Relaxed structures: I-42m Cu2ZnGeSe4(101) on Fm-3m ThO2(110)

2 cells of Cu2ZnGeSe4(101) on 3 of ThO2(110), with [010] along [001]; the film is strained by +0.5% and −4.7% in the plane and +1.8% along its normal. The learned potential PET-MAD placed the film on the substrate, for up to three pairs of terminations. DFT then relaxed up to 6 Å on each side of the interface, with the rest of the substrate held and the rest of the film rigid, and the same atoms of each slab alone.

The interface (20 Cu, 10 Ge, 60 O, 40 Se, 30 Th and 10 Zn atoms), relaxed in r2SCAN+rVV10:
170
Lattice="0 5.5896 0 -11.8573 0 0 0 0 57.6" pbc="T T F"
O -7.904 1.472 6.727
O -3.952 1.472 6.727
O 0 1.472 6.727
O -7.905 4.104 6.73
O -3.952 4.104 6.73
O 0 4.104 6.73
Th -9.876 2.789 6.833
Th -5.923 2.789 6.833
Th -1.971 2.789 6.833
Th -11.856 5.585 8.504
Th -7.903 5.585 8.504
Th -3.951 5.585 8.504
O -9.879 1.411 8.629
O -5.926 1.411 8.629
O -1.974 1.411 8.629
O -9.881 4.168 8.63
O -5.928 4.168 8.63
O -1.976 4.168 8.63
O -7.906 1.395 10.604
O -3.954 1.395 10.604
O -0.001 1.395 10.604
Th -9.879 2.793 10.623
Th -5.927 2.793 10.623
Th -1.975 2.793 10.623
O -7.906 4.188 10.602
O -3.953 4.188 10.602
O -0.001 4.188 10.602
Th -7.905 0 12.573
Th -3.952 0 12.573
Th 0 0 12.573
O -9.881 1.397 12.573
O -5.929 1.397 12.573
O -1.976 1.397 12.573
O -9.881 4.192 12.573
O -5.929 4.192 12.573
O -1.976 4.192 12.573
O -7.905 1.397 14.549
O -3.952 1.397 14.549
O 0 1.397 14.549
Th -9.881 2.795 14.549
Th -5.929 2.795 14.549
Th -1.976 2.795 14.549
O -7.905 4.192 14.549
O -3.952 4.192 14.549
O 0 4.192 14.549
Th -7.905 0 16.525
Th -3.952 0 16.525
Th 0 0 16.525
O -9.881 1.397 16.525
O -5.929 1.397 16.525
O -1.976 1.397 16.525
O -9.881 4.192 16.525
O -5.929 4.192 16.525
O -1.976 4.192 16.525
O -7.905 1.397 18.502
O -3.952 1.397 18.502
O 0 1.397 18.502
Th -9.881 2.795 18.502
Th -5.929 2.795 18.502
Th -1.976 2.795 18.502
O -7.905 4.192 18.502
O -3.952 4.192 18.502
O 0 4.192 18.502
O -9.885 4.195 20.444
Th -7.906 0.005 20.466
Th -3.945 0.004 20.472
O -9.838 1.38 20.484
O -5.918 1.419 20.455
O -2.03 1.388 20.506
O -5.916 4.194 20.51
O -1.984 4.193 20.451
Th -0.006 5.562 20.45
O -0.008 1.353 22.4
O -7.945 4.159 22.404
O -0.013 4.154 22.402
O -7.738 1.339 22.546
Th -1.974 2.75 22.529
Th -9.883 2.753 22.487
Th -5.933 2.866 22.451
O -3.893 4.184 22.457
O -4.113 1.352 22.605
O -9.861 1.221 24.187
O -5.936 4.387 24.183
O -1.96 1.228 24.261
O -9.918 4.168 24.299
Th -11.851 5.545 24.269
O -1.921 4.213 24.356
Th -8.022 5.465 24.359
Th -3.831 5.473 24.391
O -6.217 1.281 25.305
Se -3.825 3.1 26.523
Ge -5.938 2.177 26.8
Se -10.181 0.467 26.91
Se -7.801 3.611 27.26
Se -1.916 0.732 27.644
Cu -3.722 4.867 28.09
Cu -9.368 2.221 28.271
Ge -11.789 5.245 28.297
Se -5.527 0.711 28.739
Se -11.411 3.123 29.1
Zn -7.307 4.777 29.379
Zn -1.721 2.066 29.671
Se -9.132 0.737 30.189
Se -3.431 3.643 30.169
Cu -5.089 1.993 30.69
Cu -10.993 4.872 30.682
Se -0.881 0.692 31.528
Se -6.805 3.476 31.452
Ge -8.659 2.11 32.065
Ge -2.73 4.905 32.065
Se -4.558 0.718 32.651
Se -10.487 3.513 32.651
Cu -0.366 2.078 33.355
Cu -6.294 4.872 33.355
Se -8.012 0.787 33.959
Se -2.083 3.582 33.959
Zn -3.911 2.092 34.591
Zn -9.839 4.887 34.591
Se -11.671 0.769 35.246
Se -5.743 3.564 35.246
Cu -7.475 2.084 35.865
Cu -1.546 4.879 35.865
Se -3.282 0.733 36.548
Se -9.211 3.528 36.548
Ge -11.025 2.11 37.127
Ge -5.097 4.905 37.127
Se -6.925 0.718 37.714
Se -0.996 3.513 37.714
Cu -2.733 2.078 38.417
Cu -8.661 4.872 38.417
Se -10.379 0.787 39.021
Se -4.45 3.582 39.021
Zn -6.278 2.092 39.654
Zn -0.349 4.887 39.654
Se -2.181 0.769 40.308
Se -8.11 3.564 40.308
Cu -9.842 2.084 40.927
Cu -3.913 4.879 40.927
Se -5.649 0.733 41.611
Se -11.578 3.528 41.611
Ge -1.535 2.11 42.19
Ge -7.464 4.905 42.19
Se -9.292 0.718 42.776
Se -3.363 3.513 42.776
Cu -5.1 2.078 43.48
Cu -11.028 4.872 43.48
Se -0.889 0.787 44.083
Se -6.817 3.582 44.083
Zn -8.645 2.092 44.716
Zn -2.716 4.887 44.716
Se -4.548 0.769 45.37
Se -10.477 3.564 45.37
Cu -0.316 2.03 46.047
Cu -6.245 4.824 46.047
Se -7.989 0.733 46.654
Se -2.06 3.528 46.654
Ge -3.884 2.14 47.219
Ge -9.812 4.934 47.219
Se -11.725 0.621 47.902
Se -5.796 3.416 47.902
Cu -7.409 1.754 48.756
Cu -1.48 4.549 48.756
Se -3.3 0.649 48.99
Se -9.229 3.444 48.99
Zn -11.468 2.554 49.42
Zn -5.539 5.349 49.42
Cu -2.334 2.349 50.103
Cu -8.263 5.144 50.103
Se -6.807 0.999 50.945
Se -0.878 3.794 50.945

The strained slab of I-42m Cu2ZnGeSe4(101) alone (20 Cu, 10 Ge, 40 Se and 10 Zn atoms), relaxed in r2SCAN+rVV10:
80
Lattice="0 5.5896 0 -11.8573 0 0 0 0 38.4" pbc="T T F"
Se -9.767 0.143 6.945
Se -3.839 2.937 6.945
Se -1.711 0.522 7.99
Se -7.64 3.317 7.99
Ge -5.598 2.206 8.118
Ge -11.527 5 8.118
Cu -9.344 1.769 8.632
Cu -3.416 4.563 8.631
Se -5.24 0.31 9.457
Se -11.168 3.105 9.457
Zn -1.311 1.773 10.074
Zn -7.24 4.567 10.074
Se -9.002 0.525 10.692
Se -3.073 3.319 10.692
Cu -4.782 1.767 11.278
Cu -10.711 4.562 11.278
Se -0.604 0.41 12.01
Se -6.532 3.205 12.01
Ge -8.369 1.813 12.596
Ge -2.44 4.608 12.596
Se -4.269 0.421 13.183
Se -10.197 3.216 13.183
Cu -0.076 1.78 13.886
Cu -6.005 4.575 13.886
Se -7.722 0.49 14.49
Se -1.794 3.284 14.49
Zn -3.621 1.795 15.123
Zn -9.55 4.59 15.123
Se -11.382 0.472 15.777
Se -5.453 3.267 15.777
Cu -7.186 1.787 16.397
Cu -1.257 4.582 16.397
Se -2.993 0.435 17.08
Se -8.921 3.23 17.08
Ge -10.736 1.813 17.659
Ge -4.807 4.608 17.659
Se -6.636 0.421 18.245
Se -0.707 3.216 18.245
Cu -2.443 1.78 18.949
Cu -8.372 4.575 18.949
Se -10.089 0.49 19.553
Se -4.161 3.284 19.553
Zn -5.988 1.795 20.185
Zn -0.06 4.59 20.185
Se -1.892 0.472 20.84
Se -7.82 3.267 20.84
Cu -9.553 1.787 21.459
Cu -3.624 4.582 21.459
Se -5.36 0.435 22.143
Se -11.288 3.23 22.143
Ge -1.246 1.813 22.721
Ge -7.174 4.608 22.721
Se -9.002 0.421 23.308
Se -3.074 3.216 23.308
Cu -4.81 1.78 24.011
Cu -10.739 4.575 24.011
Se -0.599 0.49 24.615
Se -6.528 3.284 24.615
Zn -8.355 1.795 25.248
Zn -2.427 4.59 25.248
Se -4.258 0.472 25.902
Se -10.187 3.267 25.902
Cu -0.027 1.732 26.578
Cu -5.956 4.527 26.578
Se -7.699 0.435 27.186
Se -1.77 3.23 27.186
Ge -3.594 1.842 27.751
Ge -9.523 4.637 27.751
Se -11.436 0.324 28.433
Se -5.507 3.119 28.433
Cu -7.12 1.457 29.287
Cu -1.191 4.252 29.287
Se -3.011 0.352 29.522
Se -8.94 3.147 29.522
Zn -11.178 2.257 29.952
Zn -5.25 5.052 29.952
Cu -2.045 2.051 30.635
Cu -7.974 4.846 30.635
Se -6.518 0.702 31.477
Se -0.589 3.497 31.477

The interface (20 Cu, 10 Ge, 60 O, 40 Se, 30 Th and 10 Zn atoms), relaxed in r2SCAN+rVV10:
170
Lattice="0 5.5896 0 -11.8573 0 0 0 0 57.6" pbc="T T F"
O -7.904 1.472 6.643
O -3.952 1.472 6.643
O 0 1.472 6.643
O -7.905 4.104 6.646
O -3.952 4.104 6.646
O 0 4.104 6.646
Th -9.876 2.789 6.749
Th -5.923 2.789 6.749
Th -1.971 2.789 6.749
Th -11.856 5.585 8.42
Th -7.903 5.585 8.42
Th -3.951 5.585 8.42
O -9.879 1.411 8.544
O -5.926 1.411 8.544
O -1.974 1.411 8.544
O -9.881 4.168 8.545
O -5.928 4.168 8.545
O -1.976 4.168 8.545
O -7.906 1.395 10.519
O -3.954 1.395 10.519
O -0.001 1.395 10.519
Th -9.879 2.793 10.538
Th -5.927 2.793 10.538
Th -1.975 2.793 10.538
O -7.906 4.188 10.517
O -3.953 4.188 10.517
O -0.001 4.188 10.517
Th -7.905 0 12.488
Th -3.952 0 12.488
Th 0 0 12.488
O -9.881 1.397 12.488
O -5.929 1.397 12.488
O -1.976 1.397 12.488
O -9.881 4.192 12.488
O -5.929 4.192 12.488
O -1.976 4.192 12.488
O -7.905 1.397 14.464
O -3.952 1.397 14.464
O 0 1.397 14.464
Th -9.881 2.795 14.464
Th -5.929 2.795 14.464
Th -1.976 2.795 14.464
O -7.905 4.192 14.464
O -3.952 4.192 14.464
O 0 4.192 14.464
Th -7.905 0 16.441
Th -3.952 0 16.441
Th 0 0 16.441
O -9.881 1.397 16.441
O -5.929 1.397 16.441
O -1.976 1.397 16.441
O -9.881 4.192 16.441
O -5.929 4.192 16.441
O -1.976 4.192 16.441
O -7.905 1.397 18.417
O -3.952 1.397 18.417
O 0 1.397 18.417
Th -9.881 2.795 18.417
Th -5.929 2.795 18.417
Th -1.976 2.795 18.417
O -7.905 4.192 18.417
O -3.952 4.192 18.417
O 0 4.192 18.417
Th -7.906 0.002 20.379
O -9.86 1.384 20.373
O -5.941 1.398 20.386
O -1.985 1.392 20.409
O -9.882 4.185 20.407
O -5.918 4.187 20.405
O -1.986 4.19 20.367
Th -3.952 5.585 20.374
Th 0.001 5.582 20.365
O -11.796 1.39 22.326
O -7.893 1.377 22.393
O -4.031 1.382 22.372
Th -9.872 2.78 22.427
Th -5.93 2.799 22.409
Th -1.978 2.763 22.414
O -7.87 4.202 22.388
O -3.92 4.196 22.387
O -0.071 4.204 22.359
O -1.954 1.151 24.022
O -9.927 4.299 24.134
Th -11.818 5.586 24.187
Th -3.94 5.58 24.245
O -9.899 1.318 24.316
O -5.884 4.235 24.341
Th -7.982 5.566 24.268
O -5.941 1.352 24.399
O -1.966 4.075 24.464
Cu -6.656 2.683 25.575
Cu -1.717 4.203 26.387
Se -8.283 3.706 26.809
Se -2.711 0.726 26.962
Zn -9.913 2.491 27.94
Se -0.205 3.613 28.084
Se -6.282 1.062 28.192
Zn -4.311 5.34 28.345
Cu -1.955 2.15 28.692
Cu -7.776 4.92 28.763
Se -9.643 0.679 29.518
Se -3.741 3.458 29.649
Ge -11.606 4.991 30.086
Ge -5.709 2.214 30.176
Se -1.547 0.831 30.677
Se -7.514 3.623 30.738
Cu -9.269 2.131 31.37
Cu -3.285 4.987 31.407
Se -5.055 0.851 32.018
Se -10.984 3.646 32.018
Zn -0.954 2.156 32.65
Zn -6.883 4.951 32.65
Se -8.715 0.833 33.304
Se -2.786 3.628 33.304
Cu -4.519 2.148 33.924
Cu -10.447 4.943 33.924
Se -0.325 0.796 34.607
Se -6.254 3.591 34.607
Ge -8.069 2.174 35.186
Ge -2.14 4.969 35.186
Se -3.968 0.782 35.773
Se -9.897 3.577 35.773
Cu -11.633 2.141 36.476
Cu -5.705 4.936 36.476
Se -7.422 0.851 37.08
Se -1.494 3.646 37.08
Zn -3.321 2.156 37.713
Zn -9.25 4.951 37.713
Se -11.082 0.833 38.367
Se -5.153 3.628 38.367
Cu -6.886 2.148 38.986
Cu -0.957 4.943 38.986
Se -2.692 0.796 39.67
Se -8.621 3.591 39.67
Ge -10.436 2.174 40.248
Ge -4.507 4.969 40.248
Se -6.335 0.782 40.835
Se -0.407 3.577 40.835
Cu -2.143 2.141 41.539
Cu -8.072 4.936 41.539
Se -9.789 0.851 42.142
Se -3.861 3.646 42.142
Zn -5.688 2.156 42.775
Zn -11.617 4.951 42.775
Se -1.591 0.833 43.429
Se -7.52 3.628 43.429
Cu -9.252 2.148 44.049
Cu -3.324 4.943 44.049
Se -5.059 0.796 44.732
Se -10.988 3.591 44.732
Ge -0.946 2.174 45.311
Ge -6.874 4.969 45.311
Se -8.705 0.777 45.912
Se -2.777 3.571 45.912
Cu -4.534 2.136 46.625
Cu -10.463 4.931 46.625
Se -0.316 0.886 47.217
Se -6.245 3.681 47.217
Zn -8.012 2.148 47.87
Zn -2.084 4.943 47.87
Se -4.077 0.701 48.473
Se -10.005 3.496 48.473
Cu -11.811 2.102 49.267
Cu -5.882 4.897 49.267
Ge -3.701 2.586 49.823
Ge -9.629 5.38 49.823
Se -7.583 0.886 49.944
Se -1.655 3.681 49.944
Se -11.389 0.501 50.999
Se -5.46 3.296 50.999

The strained slab of I-42m Cu2ZnGeSe4(101) alone (20 Cu, 10 Ge, 40 Se and 10 Zn atoms), relaxed in r2SCAN+rVV10:
80
Lattice="0 5.5896 0 -11.8573 0 0 0 0 38.4" pbc="T T F"
Se -2.798 1.042 6.91
Se -8.727 3.836 6.91
Cu -7.312 2.355 7.759
Cu -1.383 5.149 7.759
Zn -9.98 2.58 8.44
Zn -4.051 5.375 8.44
Se -6.314 0.661 8.85
Se -0.385 3.455 8.85
Cu -2.206 1.769 9.107
Cu -8.135 4.564 9.107
Se -9.736 0.651 9.97
Se -3.807 3.446 9.97
Ge -5.724 2.152 10.636
Ge -11.653 4.947 10.636
Se -1.629 0.749 11.197
Se -7.557 3.544 11.197
Cu -9.292 2.048 11.846
Cu -3.363 4.843 11.846
Se -5.059 0.802 12.499
Se -10.987 3.596 12.499
Zn -0.958 2.107 13.132
Zn -6.886 4.902 13.132
Se -8.718 0.784 13.787
Se -2.789 3.579 13.787
Cu -4.522 2.099 14.406
Cu -10.45 4.894 14.406
Se -0.329 0.747 15.089
Se -6.257 3.542 15.089
Ge -8.072 2.125 15.668
Ge -2.144 4.92 15.668
Se -3.972 0.733 16.255
Se -9.9 3.528 16.255
Cu -11.637 2.092 16.958
Cu -5.708 4.887 16.958
Se -7.426 0.802 17.562
Se -1.497 3.596 17.562
Zn -3.325 2.107 18.195
Zn -9.253 4.902 18.195
Se -11.085 0.784 18.849
Se -5.156 3.579 18.849
Cu -6.889 2.099 19.468
Cu -0.96 4.894 19.468
Se -2.696 0.747 20.152
Se -8.624 3.542 20.152
Ge -10.439 2.125 20.731
Ge -4.511 4.92 20.731
Se -6.339 0.733 21.317
Se -0.41 3.528 21.317
Cu -2.147 2.092 22.021
Cu -8.075 4.887 22.021
Se -9.793 0.802 22.624
Se -3.864 3.596 22.624
Zn -5.692 2.107 23.257
Zn -11.62 4.902 23.257
Se -1.595 0.784 23.911
Se -7.523 3.579 23.911
Cu -9.256 2.099 24.531
Cu -3.327 4.894 24.531
Se -5.063 0.747 25.214
Se -10.991 3.542 25.214
Ge -0.949 2.125 25.793
Ge -6.878 4.92 25.793
Se -8.709 0.728 26.394
Se -2.78 3.522 26.394
Cu -4.538 2.087 27.107
Cu -10.466 4.882 27.107
Se -0.32 0.837 27.699
Se -6.249 3.632 27.699
Zn -8.016 2.099 28.352
Zn -2.087 4.894 28.352
Se -4.08 0.652 28.955
Se -10.009 3.447 28.955
Cu -11.814 2.053 29.749
Cu -5.886 4.848 29.749
Ge -3.704 2.536 30.305
Ge -9.633 5.331 30.305
Se -7.587 0.837 30.426
Se -1.658 3.632 30.426
Se -11.392 0.452 31.481
Se -5.463 3.247 31.481
